Relaxed structures from a DFT study of an O dangling bond (backed by two Hf) near the interface of amorphous HfO2 on monolayer WSe2

They can include metastable forms and reference structures, such as a clean host or a free molecule. Learned potentials proposed many of the starting structures, and made any amorphous part.

A periodic cell (H16Hf100O208Se64W32), relaxed in HSE06+D3(BJ):
420
Lattice="13.1978 11.4296 0 -13.1978 11.4296 0 0 0 20.1295" pbc="T T T"
Se -4.539 6.418 1.543
Se -6.209 14.96 1.545
Se 6.988 14.96 1.545
Se -4.539 17.847 1.543
Se -2.862 3.528 1.558
Se 0.401 3.531 1.59
Se 3.665 3.509 1.613
Se -1.228 6.393 1.576
Se 2.032 6.405 1.606
Se 5.299 6.397 1.571
Se -9.54 9.295 1.62
Se -6.181 9.281 1.572
Se -2.873 9.267 1.576
Se 0.403 9.256 1.601
Se 3.658 9.295 1.62
Se 7.016 9.281 1.572
Se 10.325 9.267 1.576
Se -11.167 12.099 1.627
Se -7.871 12.131 1.612
Se -4.526 12.11 1.554
Se -1.23 12.112 1.595
Se 2.031 12.099 1.627
Se 5.327 12.131 1.612
Se 8.672 12.11 1.554
Se 11.968 12.112 1.595
Se 3.665 14.939 1.613
Se -2.862 14.958 1.558
Se 0.401 14.961 1.59
Se -1.228 17.823 1.576
Se 2.032 17.834 1.606
Se 5.299 17.827 1.571
Se 0.403 20.686 1.601
W -1.25 2.585 3.245
W -6.198 5.448 3.177
W -2.891 5.441 3.199
W 0.384 5.438 3.245
W 3.67 5.43 3.235
W -7.859 8.328 3.202
W -4.537 8.316 3.208
W -1.248 8.293 3.238
W 5.339 8.328 3.202
W 8.661 8.316 3.208
W -6.178 11.181 3.221
W -2.891 11.167 3.233
W 7.019 11.181 3.221
W 10.307 11.167 3.233
W -7.848 14.041 3.242
W -4.534 14.022 3.192
W -1.25 14.015 3.245
W 5.35 14.041 3.242
W 8.663 14.022 3.192
W -6.198 16.878 3.177
W -2.891 16.871 3.199
W 0.384 16.867 3.245
W 3.67 16.86 3.235
W -1.248 19.722 3.238
W 2.027 2.574 3.27
W 2.043 8.308 3.264
W -12.806 11.15 3.275
W -9.509 11.169 3.282
W 0.391 11.151 3.275
W 3.689 11.17 3.282
W 2.028 14.003 3.27
W 2.043 19.737 3.264
Se -4.552 6.394 4.83
Se 5.352 6.407 4.814
Se -6.159 14.995 4.838
Se 7.039 14.995 4.838
Se -4.552 17.824 4.83
Se 5.352 17.837 4.814
Se 0.378 3.547 4.91
Se 3.68 3.538 4.897
Se -2.914 3.553 4.867
Se -1.271 6.387 4.891
Se 2.026 6.388 4.889
Se -9.483 9.247 4.91
Se 0.386 9.238 4.918
Se 3.714 9.247 4.91
Se -6.194 9.263 4.857
Se -2.901 9.255 4.884
Se 7.004 9.263 4.857
Se 10.296 9.255 4.884
Se -11.162 12.105 4.936
Se -7.812 12.143 4.903
Se -4.537 12.137 4.873
Se -1.263 12.117 4.91
Se 2.036 12.105 4.936
Se 5.386 12.143 4.903
Se 8.661 12.137 4.873
Se 11.935 12.117 4.91
Se -2.914 14.983 4.867
Se 0.378 14.976 4.91
Se 3.68 14.968 4.897
Se -1.271 17.817 4.891
Se 2.026 17.818 4.889
Se 0.386 20.668 4.918
H -7.374 6.648 7.047
H 5.824 6.648 7.047
H 2.833 5.723 7.151
H 2.833 17.152 7.151
H -4.71 7.032 7.318
O -7.754 14.861 7.263
O 5.444 14.861 7.263
H -4.71 18.461 7.318
H 0.37 0.35 7.544
H 0.37 11.78 7.544
O 3.536 6.093 7.693
O 0.14 10.853 7.705
O 3.536 17.523 7.693
O 0.14 22.282 7.705
O 0.947 2.088 7.772
O -2.216 2.5 7.825
O 0.947 13.518 7.772
O -2.216 13.93 7.825
O -7.062 6.302 7.892
O 6.136 6.303 7.892
O -4.798 7.715 7.99
O 8.399 7.715 7.99
Hf -7.241 13.156 8.09
Hf 5.956 13.156 8.09
O -10.38 9.386 8.195
O 2.817 9.386 8.195
O -9.177 12.393 8.278
O 4.021 12.393 8.278
O -5.235 12.775 8.446
O 7.963 12.775 8.446
O -0.106 5.043 8.482
O -0.106 16.473 8.482
Hf -0.508 3.171 8.615
O 1.046 7.668 8.554
Hf -0.508 14.6 8.615
O 1.046 19.098 8.554
Hf 4.99 4.705 8.726
Hf 4.99 16.135 8.726
O -1.261 8.625 8.911
O -7.172 11.144 8.931
O 6.026 11.144 8.931
O -1.261 20.055 8.911
O -2.521 6.384 9.027
O -2.521 17.813 9.027
O 3.165 3.802 9.148
Hf 2.999 7.524 9.111
Hf 0.653 9.644 9.108
Hf -10.804 13.322 9.086
Hf 2.394 13.322 9.086
O 3.165 15.231 9.148
Hf 2.999 18.953 9.111
Hf 0.653 21.074 9.108
Hf -3.192 8.245 9.31
O -8.189 8.532 9.318
O 5.009 8.532 9.318
Hf -9.123 10.481 9.281
Hf 4.075 10.481 9.281
Hf -3.281 13.443 9.343
Hf 9.917 13.443 9.343
Hf -3.192 19.675 9.31
Hf -6.372 7.476 9.478
Hf 6.826 7.476 9.478
Hf -0.462 6.688 9.559
O -4.43 15.162 9.607
O 8.768 15.162 9.607
Hf -0.462 18.118 9.559
O -3.339 11.21 9.711
O 9.859 11.21 9.711
O -7.385 14.332 9.696
O 5.813 14.332 9.696
O -5.089 9.188 9.845
O 8.109 9.188 9.845
O -11.095 11.399 9.815
O 2.103 11.399 9.815
Hf -5.395 11.219 9.871
Hf 7.802 11.219 9.871
O 0.831 2.909 10.232
O 4.099 6.07 10.2
O 0.831 14.339 10.232
O -6.709 16.898 10.189
O 6.489 16.898 10.189
O 4.099 17.499 10.2
O -1.467 1.331 10.281
O -1.899 3.636 10.32
O -1.467 12.76 10.281
O -1.899 15.066 10.32
Hf -3.278 5.175 10.588
O 1.647 6.226 10.613
O 2.252 9.033 10.624
Hf -3.278 16.605 10.588
O 1.647 17.655 10.613
O 2.252 20.462 10.624
O -4.403 7.027 10.717
O -4.403 18.457 10.717
O -0.158 10.569 10.919
O -0.158 21.999 10.919
Hf 2.349 4.338 11.016
Hf -5.906 14.748 11.024
Hf 7.292 14.748 11.024
Hf 2.349 15.767 11.016
O -4.832 12.87 11.08
O 8.366 12.87 11.08
O -10.018 13.556 11.119
O 3.179 13.556 11.119
O -0.074 8.009 11.195
O -2.712 8.975 11.218
O -0.074 19.438 11.195
O -2.712 20.404 11.218
O -8.894 10.757 11.342
O 4.304 10.757 11.342
Hf -2.052 11.101 11.338
Hf 11.146 11.101 11.338
O -1.637 6.069 11.388
O -1.637 17.499 11.388
O -6.812 7.84 11.569
O 6.386 7.84 11.569
O -6.121 10.487 11.688
O 7.077 10.487 11.688
Hf -0.574 2.621 11.807
Hf -11.527 10.972 11.837
Hf 1.671 10.972 11.837
Hf -0.574 14.05 11.807
Hf 5.228 6.064 11.895
Hf 5.228 17.494 11.895
O -4.365 4.348 12.105
Hf 1.723 7.721 12.128
Hf -4.746 8.742 12.069
Hf 8.452 8.742 12.069
O -4.365 15.778 12.105
Hf 1.723 19.15 12.128
O -6.921 13.321 12.288
O 6.277 13.321 12.288
O 0.863 4.198 12.39
O 3.753 4.694 12.383
Hf -8.823 12.7 12.412
Hf 4.375 12.7 12.412
O 0.863 15.627 12.39
O 3.753 16.124 12.383
O 3.822 7.802 12.465
O -6.881 15.857 12.533
O 6.317 15.857 12.533
O 3.822 19.232 12.465
Hf -7.917 9.36 12.603
Hf 5.281 9.36 12.603
O 0.745 1.223 12.659
Hf -1.495 7.64 12.659
O -1.944 12.647 12.747
O 11.254 12.647 12.747
O 0.745 12.652 12.659
Hf -1.495 19.07 12.659
O -3.826 10.654 12.885
O 9.371 10.654 12.885
Hf -5.567 11.944 13.121
Hf 7.631 11.944 13.121
O 1.356 9.469 13.173
O 1.356 20.898 13.173
O -1.443 3.686 13.328
O -10.266 11.59 13.336
O 2.932 11.59 13.336
O -1.443 15.116 13.328
O -3.454 8.055 13.517
O -3.454 19.485 13.517
O 0.443 7.022 13.565
O -7.605 11.284 13.614
O 5.593 11.284 13.614
O 0.443 18.451 13.565
O -6.051 8.923 13.694
O 7.147 8.923 13.694
O -1.269 9.487 13.698
O -1.269 20.917 13.698
O -4.64 13.676 13.776
O 8.558 13.676 13.776
Hf -5.344 15.653 13.928
Hf 7.854 15.653 13.928
O -9.513 13.895 13.975
O 3.684 13.895 13.975
Hf -0.004 5.014 14.12
O -5.21 6.219 14.112
O -1.772 6.183 14.146
O 5.247 6.307 14.061
Hf -0.004 16.443 14.12
O -5.21 17.649 14.112
O -1.772 17.613 14.146
O 5.247 17.737 14.061
Hf -2.675 2.378 14.258
Hf -2.675 13.808 14.258
Hf 4.306 4.342 14.418
Hf 4.306 15.772 14.418
Hf -11.329 12.96 14.457
Hf 1.868 12.96 14.457
O 2.731 5.577 14.622
O -8.383 8.991 14.63
O 4.815 8.991 14.63
O 2.731 17.007 14.622
O 0.659 3.1 14.839
Hf -2.942 10.008 14.778
Hf 10.256 10.008 14.778
O 0.659 14.53 14.839
O -3.598 4.244 15.142
Hf -6.558 7.537 15.088
Hf 6.64 7.537 15.088
Hf 0.351 9.397 15.088
O -5.522 11.366 15.11
O 7.676 11.366 15.11
O -6.941 15.298 15.084
O 6.257 15.298 15.084
O -3.598 15.674 15.142
Hf 0.351 20.826 15.088
Hf -3.448 6.487 15.17
Hf -3.448 17.916 15.17
Hf 3.517 7.278 15.266
O -2.976 12.06 15.296
O 10.221 12.06 15.296
Hf 3.517 18.708 15.266
O -11.968 11.239 15.448
O 1.229 11.239 15.448
Hf -7.572 10.738 15.561
Hf 5.626 10.738 15.561
O 2.082 8.588 15.777
O 2.082 20.018 15.777
O -3.011 8.337 15.954
O -1.266 10.304 16.042
O -3.011 19.767 15.954
O -1.266 21.733 16.042
O -1.71 2.584 16.11
O -0.061 5.168 16.14
O -1.71 14.013 16.11
O -0.061 16.598 16.14
O -5.239 6.873 16.445
O -7.991 7.095 16.417
O 5.207 7.095 16.417
O -5.239 18.302 16.445
O 2.281 2.076 16.471
O 4.24 3.955 16.522
O 2.281 13.506 16.471
O 4.24 15.385 16.522
O -6.531 9.362 16.604
O 6.667 9.362 16.604
O -7.126 12.564 16.653
O 6.072 12.564 16.653
O -0.255 7.996 16.799
O -9.179 11.08 16.816
O 4.019 11.08 16.816
O -0.255 19.426 16.799
Hf 0.231 3.212 16.902
Hf -4.9 12.199 16.941
Hf 8.297 12.199 16.941
O -5.066 14.278 16.884
O 8.131 14.278 16.884
Hf 0.231 14.642 16.902
O -3.014 5.82 17.098
O 2.97 6.596 17.096
Hf -1.806 11.998 17.141
Hf 11.392 11.998 17.141
Hf -6.997 14.82 17.078
Hf 6.201 14.82 17.078
O -3.014 17.25 17.098
O 2.971 18.025 17.096
O -3.597 10.601 17.166
O 9.6 10.601 17.166
Hf -3.107 3.713 17.276
Hf -3.107 15.143 17.276
Hf -11.252 11.586 17.409
Hf 1.945 11.586 17.409
O 0.078 1.185 17.596
O 0.078 12.615 17.596
Hf 1.692 8.009 17.835
Hf -2.44 8.917 17.82
Hf 1.692 19.439 17.835
Hf -2.44 20.347 17.82
Hf -0.813 6.135 17.882
Hf -0.813 17.565 17.882
O -3.237 13.103 17.996
O 9.961 13.103 17.996
O -6.741 16.571 18.041
O 6.457 16.571 18.041
Hf 3.215 3.116 18.076
Hf 3.215 14.546 18.076
O -1.296 4.106 18.159
Hf 4.742 6.483 18.241
O -1.296 15.535 18.159
Hf 4.742 17.912 18.241
Hf -5.034 6.428 18.321
O 1.386 9.954 18.3
Hf -5.034 17.858 18.321
O 1.386 21.384 18.3
O 1.424 3.77 18.356
Hf -8.113 11.934 18.424
Hf 5.085 11.934 18.424
O 1.424 15.199 18.356
O -5.889 11.477 18.546
O 7.309 11.477 18.546
O -4.339 8.375 18.625
O 8.859 8.375 18.625
Hf -6.131 9.43 18.561
Hf 7.066 9.43 18.561
O -1.466 10.542 18.713
O 11.732 10.542 18.713
O -7.97 14.005 18.66
O 5.228 14.005 18.66
O -10.08 12.565 18.784
O 3.118 12.565 18.784
O -4.201 4.574 18.939
O 0.798 6.622 18.874
O -1.921 7.409 18.912
O -6.733 7.49 18.92
O 6.465 7.49 18.92
H -0.522 10.409 18.903
O -4.201 16.003 18.939
O 0.798 18.051 18.874
O -1.921 18.838 18.912
H -0.522 21.839 18.903
O 3.612 8.085 18.951
O 3.612 19.515 18.951
O 3.635 4.964 19.142
O 3.635 16.394 19.142
H 2.717 5.278 19.234
H -9.087 8.913 19.17
H 4.111 8.913 19.17
O -7.937 10.096 19.176
O 5.26 10.096 19.176
H 2.717 16.707 19.234
H -4.722 15.427 19.506
H 8.476 15.427 19.506

A periodic cell (H15Hf100O208Se64W32, net moment 1 μB), relaxed in HSE06+D3(BJ):
419
Lattice="13.1978 11.4296 0 -13.1978 11.4296 0 0 0 20.1295" pbc="T T T"
Se -4.532 6.428 1.545
Se 6.995 14.971 1.547
Se -4.533 17.86 1.55
Se -2.854 3.54 1.56
Se 0.411 3.545 1.596
Se 3.675 3.525 1.623
Se -1.218 6.404 1.582
Se 2.044 6.416 1.616
Se 5.31 6.409 1.584
Se -9.533 9.308 1.622
Se -6.174 9.293 1.574
Se -2.866 9.279 1.579
Se 0.412 9.267 1.607
Se 3.668 9.304 1.627
Se 7.024 9.291 1.58
Se 10.33 9.277 1.582
Se -11.158 12.114 1.631
Se -7.863 12.145 1.618
Se -4.519 12.124 1.56
Se -1.224 12.124 1.598
Se 2.037 12.109 1.63
Se 5.333 12.14 1.615
Se 8.679 12.12 1.557
Se 11.975 12.124 1.597
Se 3.67 14.949 1.614
Se -6.201 14.976 1.557
Se -2.858 14.973 1.567
Se 0.404 14.973 1.591
Se -1.226 17.834 1.583
Se 2.036 17.846 1.607
Se 5.305 17.837 1.572
Se 0.409 20.698 1.604
W -1.242 2.597 3.248
W 3.681 5.443 3.248
W -6.191 5.459 3.178
W -2.884 5.453 3.201
W -7.853 8.339 3.203
W -4.53 8.327 3.21
W -1.241 8.304 3.242
W 5.348 8.341 3.213
W 8.668 8.325 3.217
W -6.171 11.193 3.225
W -2.885 11.178 3.237
W 7.027 11.193 3.225
W 10.314 11.178 3.236
W -4.528 14.034 3.201
W -1.244 14.027 3.249
W 8.67 14.033 3.193
W 5.355 14.052 3.243
W -6.184 16.894 3.19
W -2.89 16.888 3.209
W 0.389 16.878 3.247
W 3.675 16.871 3.235
W -1.241 19.735 3.243
W 2.036 2.587 3.277
W 0.393 5.45 3.252
W 2.051 8.32 3.273
W -12.799 11.163 3.277
W -9.501 11.181 3.286
W 0.397 11.162 3.279
W 3.695 11.181 3.287
W 2.032 14.015 3.27
W -7.84 14.054 3.251
W 2.049 19.75 3.266
Se -4.546 6.405 4.832
Se 5.365 6.422 4.83
Se -6.15 15.008 4.848
Se 7.045 15.006 4.838
Se 5.357 17.847 4.814
Se 3.688 3.549 4.907
Se -2.908 3.564 4.869
Se 0.384 3.558 4.915
Se -1.266 6.399 4.896
Se 2.034 6.402 4.9
Se -9.476 9.257 4.912
Se -6.188 9.272 4.859
Se -2.896 9.266 4.888
Se 0.391 9.251 4.923
Se 3.722 9.261 4.918
Se 7.014 9.277 4.865
Se 10.304 9.268 4.89
Se -11.155 12.116 4.94
Se -4.53 12.146 4.879
Se -1.257 12.129 4.913
Se 2.041 12.119 4.94
Se 8.669 12.149 4.876
Se 11.942 12.129 4.912
Se -7.803 12.153 4.908
Se 5.393 12.156 4.907
Se -2.907 14.996 4.875
Se 0.384 14.988 4.912
Se 3.684 14.979 4.895
Se -4.543 17.843 4.856
Se -1.264 17.83 4.897
Se 2.031 17.829 4.888
Se 0.393 20.68 4.92
H 6.112 6.465 7
H -7.38 6.655 7.043
H 2.893 5.715 7.141
H 2.831 17.178 7.124
O 5.42 14.892 7.246
H -4.741 7.069 7.303
O -7.756 14.847 7.274
H 0.368 0.345 7.54
H 0.336 11.778 7.551
O 3.572 6.074 7.719
O 0.112 10.851 7.717
O 3.522 17.54 7.687
O 0.113 22.288 7.716
O 0.967 2.109 7.767
O -2.218 2.493 7.811
O 0.915 13.527 7.766
O -2.235 13.92 7.828
O 6.265 6.177 7.908
O -7.074 6.311 7.891
O -4.83 7.747 7.982
O 8.239 7.952 8.075
Hf -7.238 13.123 8.069
Hf 5.939 13.182 8.062
O -10.406 9.387 8.195
O 2.759 9.421 8.197
O 3.989 12.428 8.245
O -9.189 12.384 8.265
O -5.234 12.744 8.432
O 7.951 12.791 8.419
O -0.113 5.032 8.502
O -0.144 16.486 8.462
Hf -0.515 3.157 8.61
O 1.046 7.642 8.576
Hf -0.537 14.612 8.612
O 1.018 19.1 8.553
Hf 4.968 16.148 8.72
Hf 5.025 4.668 8.758
O -1.28 8.619 8.885
O -7.186 11.127 8.929
O 5.995 11.217 8.937
O -1.296 20.041 8.905
O -2.562 6.396 8.987
O -2.581 17.803 8.994
Hf 3.036 7.554 9.081
Hf 0.658 9.632 9.099
Hf -10.79 13.332 9.081
Hf 2.365 13.342 9.075
O 3.138 15.248 9.133
Hf 2.97 18.953 9.107
Hf 0.618 21.068 9.111
O 3.181 3.841 9.216
O 5.02 8.663 9.194
Hf -3.221 8.266 9.299
O -8.215 8.529 9.323
Hf -9.143 10.475 9.279
Hf 4.05 10.534 9.261
Hf -3.299 13.423 9.344
Hf 9.891 13.447 9.319
Hf -3.241 19.655 9.304
Hf -0.524 6.702 9.508
Hf -6.393 7.482 9.478
Hf 6.682 7.465 9.478
Hf -0.503 18.122 9.545
O -4.442 15.125 9.616
O 8.741 15.165 9.583
O -3.349 11.176 9.71
O 9.827 11.196 9.69
O -7.395 14.252 9.697
O 5.796 14.349 9.676
O 8.027 9.182 9.792
Hf 7.779 11.237 9.846
O -11.107 11.421 9.816
O 2.084 11.424 9.824
O -5.108 9.186 9.859
Hf -5.409 11.214 9.876
O 4.461 6.38 10.07
O 0.799 2.867 10.235
O 0.81 14.351 10.225
O 6.468 16.907 10.189
O 4.073 17.499 10.2
O -1.515 1.325 10.28
O -1.928 3.635 10.304
O -1.484 12.748 10.29
O -1.914 15.064 10.323
O -6.662 16.731 10.273
Hf -3.312 5.179 10.559
O 1.92 6.216 10.619
O 2.258 9.047 10.633
Hf -3.318 16.597 10.564
O 1.627 17.665 10.607
O 2.224 20.48 10.619
O -4.422 7.028 10.701
O -4.42 18.46 10.722
O -0.174 10.53 10.92
O -0.191 22.007 10.916
Hf 7.27 14.748 11.012
Hf -5.939 14.758 11.039
Hf 2.337 15.776 11.011
Hf 2.292 4.259 11.07
O -4.838 12.846 11.081
O 8.359 12.876 11.058
O -10.042 13.562 11.131
O 3.179 13.586 11.107
O -0.037 7.925 11.155
O -2.708 8.955 11.211
O -0.097 19.446 11.185
O -2.753 20.413 11.199
O -8.894 10.756 11.337
O 4.318 10.766 11.325
Hf -2.062 11.088 11.338
Hf 11.102 11.092 11.331
O -1.672 6.072 11.351
O -1.672 17.512 11.355
O -6.827 7.838 11.574
O 6.387 7.851 11.571
O -6.133 10.479 11.698
O 7.094 10.477 11.671
Hf -0.633 2.603 11.799
Hf 1.653 10.948 11.835
Hf -11.563 10.986 11.831
Hf -0.585 14.045 11.804
Hf 5.274 6.058 11.915
Hf 5.208 17.495 11.893
O -4.391 4.358 12.081
Hf 1.764 7.693 12.112
Hf -4.755 8.733 12.073
Hf 8.441 8.721 12.068
O -4.396 15.789 12.104
Hf 1.705 19.158 12.118
O 3.772 4.736 12.306
O -6.928 13.308 12.296
O 6.269 13.309 12.26
O 0.795 4.201 12.384
Hf -8.826 12.679 12.401
Hf 4.364 12.699 12.388
O 0.851 15.627 12.385
O 3.732 16.134 12.387
O 3.838 7.814 12.49
O 6.291 15.848 12.53
O 3.803 19.237 12.461
Hf -1.484 7.625 12.636
Hf -7.927 9.358 12.606
Hf 5.277 9.367 12.611
O 0.739 12.645 12.649
O -6.923 15.815 12.627
Hf -1.509 19.062 12.65
O 0.721 1.234 12.657
O -1.94 12.627 12.759
O 11.229 12.637 12.752
O -3.827 10.642 12.879
O 9.369 10.658 12.886
Hf -5.57 11.94 13.119
Hf 7.626 11.939 13.111
O 1.35 9.443 13.171
O 1.335 20.907 13.166
O -1.487 3.68 13.32
O -10.285 11.596 13.324
O 2.927 11.582 13.316
O -1.45 15.106 13.329
O 0.451 6.976 13.526
O -3.452 8.05 13.509
O 0.433 18.443 13.549
O -3.461 19.485 13.512
O -7.62 11.279 13.619
O 5.594 11.285 13.608
O -6.057 8.92 13.698
O 7.146 8.925 13.695
O -1.262 9.465 13.685
O -1.283 20.909 13.69
O -4.63 13.669 13.772
O 8.539 13.68 13.76
O -9.518 13.912 13.941
Hf -5.317 15.648 13.947
Hf 7.842 15.66 13.914
O 3.683 13.889 13.964
Hf -0.051 5.007 14.121
O -5.221 6.225 14.101
O -1.787 6.185 14.128
O 5.282 6.328 14.063
Hf -0.008 16.436 14.118
O -5.194 17.649 14.12
O -1.778 17.605 14.132
O 5.235 17.738 14.058
Hf -2.701 2.374 14.265
Hf -2.669 13.788 14.265
Hf 4.38 4.327 14.388
Hf -11.335 12.972 14.447
Hf 1.869 12.955 14.445
Hf 4.302 15.766 14.413
O 2.804 5.55 14.605
O -8.391 8.986 14.634
O 4.821 8.998 14.643
O 2.724 16.995 14.632
O 0.638 3.1 14.83
Hf -2.93 9.996 14.765
Hf 10.247 10.013 14.777
O 0.659 14.523 14.833
O -3.613 4.246 15.133
Hf -6.571 7.536 15.089
Hf 6.659 7.545 15.104
Hf 0.361 9.394 15.081
O -5.529 11.366 15.11
O 7.677 11.364 15.102
O -6.895 15.31 15.127
O 6.257 15.302 15.081
Hf 0.343 20.841 15.074
Hf -3.462 6.489 15.165
O -3.583 15.661 15.157
Hf -3.438 17.914 15.18
Hf 3.54 7.263 15.26
O -2.992 12.046 15.309
O 10.194 12.064 15.313
Hf 3.504 18.701 15.266
O -11.969 11.245 15.435
O 1.242 11.231 15.439
Hf -7.572 10.736 15.566
Hf 5.633 10.738 15.559
O 2.078 8.557 15.76
O 2.054 20.002 15.768
O -3.018 8.337 15.949
O -3.016 19.771 15.949
O -1.263 10.306 16.022
O -1.269 21.752 16.021
O -1.722 2.587 16.107
O -0.073 5.171 16.135
O -1.703 13.996 16.113
O -0.067 16.594 16.139
O -5.245 6.865 16.44
O -8.002 7.089 16.417
O 5.222 7.092 16.424
O 2.279 2.078 16.453
O 4.266 3.93 16.499
O 2.281 13.502 16.464
O 4.241 15.376 16.516
O -5.227 18.287 16.46
O -6.533 9.356 16.608
O 6.683 9.363 16.605
O -7.125 12.558 16.661
O 6.08 12.563 16.651
O -0.265 7.993 16.802
O -9.183 11.077 16.815
O 4.026 11.08 16.814
O -0.292 19.438 16.821
Hf 0.226 3.212 16.897
Hf -4.893 12.188 16.944
Hf 8.304 12.196 16.937
O -5.056 14.264 16.904
O 8.135 14.275 16.88
Hf 0.236 14.633 16.898
O -3.014 5.818 17.089
O 2.984 6.587 17.093
Hf -1.8 11.985 17.148
Hf 11.389 11.997 17.149
Hf -6.981 14.822 17.107
Hf 6.203 14.818 17.075
O -2.991 17.243 17.098
O 2.961 18.028 17.099
O -3.591 10.595 17.194
O 9.609 10.596 17.179
Hf -3.111 3.715 17.277
Hf -3.099 15.131 17.283
Hf -11.251 11.589 17.398
Hf 1.953 11.584 17.404
O 0.077 1.19 17.589
O 0.086 12.605 17.594
Hf 1.698 7.998 17.823
Hf -2.441 8.907 17.82
Hf 1.679 19.44 17.835
Hf -2.415 20.335 17.816
Hf -0.814 6.133 17.886
Hf -0.819 17.55 17.892
O -3.224 13.095 18.005
O 9.961 13.105 18.003
O 6.45 16.571 18.039
Hf 3.221 3.12 18.053
Hf 3.218 14.542 18.071
O -6.737 16.573 18.067
O -1.297 4.103 18.159
Hf 4.75 6.488 18.25
O -1.289 15.52 18.165
Hf 4.734 17.915 18.244
O 1.431 3.778 18.334
Hf -5.043 6.426 18.32
O 1.391 9.944 18.281
O 1.427 15.196 18.35
Hf -5.025 17.862 18.34
O 1.381 21.389 18.289
Hf -8.115 11.933 18.427
Hf 5.092 11.932 18.424
O 7.314 11.481 18.547
O -4.344 8.366 18.623
O 8.869 8.374 18.626
Hf -6.133 9.429 18.566
Hf 7.082 9.434 18.564
O -5.888 11.473 18.551
O -1.441 10.52 18.703
O 11.752 10.534 18.704
O -7.974 14.003 18.672
O 5.231 14.005 18.657
O -10.085 12.572 18.77
O 3.122 12.562 18.78
O -4.204 4.575 18.939
O 0.803 6.617 18.869
O -1.927 7.398 18.917
O -6.739 7.489 18.921
O 6.473 7.497 18.927
O 3.612 8.088 18.948
H -0.495 10.38 18.878
O -4.188 16.005 18.943
O 0.796 18.05 18.876
O -1.929 18.824 18.922
O 3.601 19.519 18.95
H -0.499 21.834 18.886
O 3.642 4.96 19.133
O 3.633 16.391 19.138
H 2.724 5.272 19.223
H -9.098 8.916 19.17
H 4.11 8.916 19.167
O -7.941 10.095 19.176
O 5.269 10.095 19.172
H 2.714 16.701 19.229
H -4.699 15.43 19.521
H 8.478 15.429 19.511
